Relaxed surfaces of SeGe2S4Sc2 (P-3m1)

Miller indices refer to the conventional cell with roughly a = 3.7 Å, c = 15.4 Å. A slab's termination, or an adsorbate's site, needn't be the most stable one. Unless it was free, the lattice is the bulk crystal's, which may come from another functional.

A (0001) slab (2 Ge, 4 S, 2 Sc and 1 Se atoms), relaxed in r2SCAN:
9
Lattice="3.8091 0 0 -1.9045 3.2988 0 0 0 27.1407" pbc="T T F"
S 1.905 1.1 7.453
Sc 0 0 8.612
S 0 2.199 10.32
Ge 1.905 1.1 11.893
Se 0 0 13.57
Ge 0 2.199 15.248
S 1.905 1.1 16.82
Sc 0 0 18.528
S 0 2.199 19.687
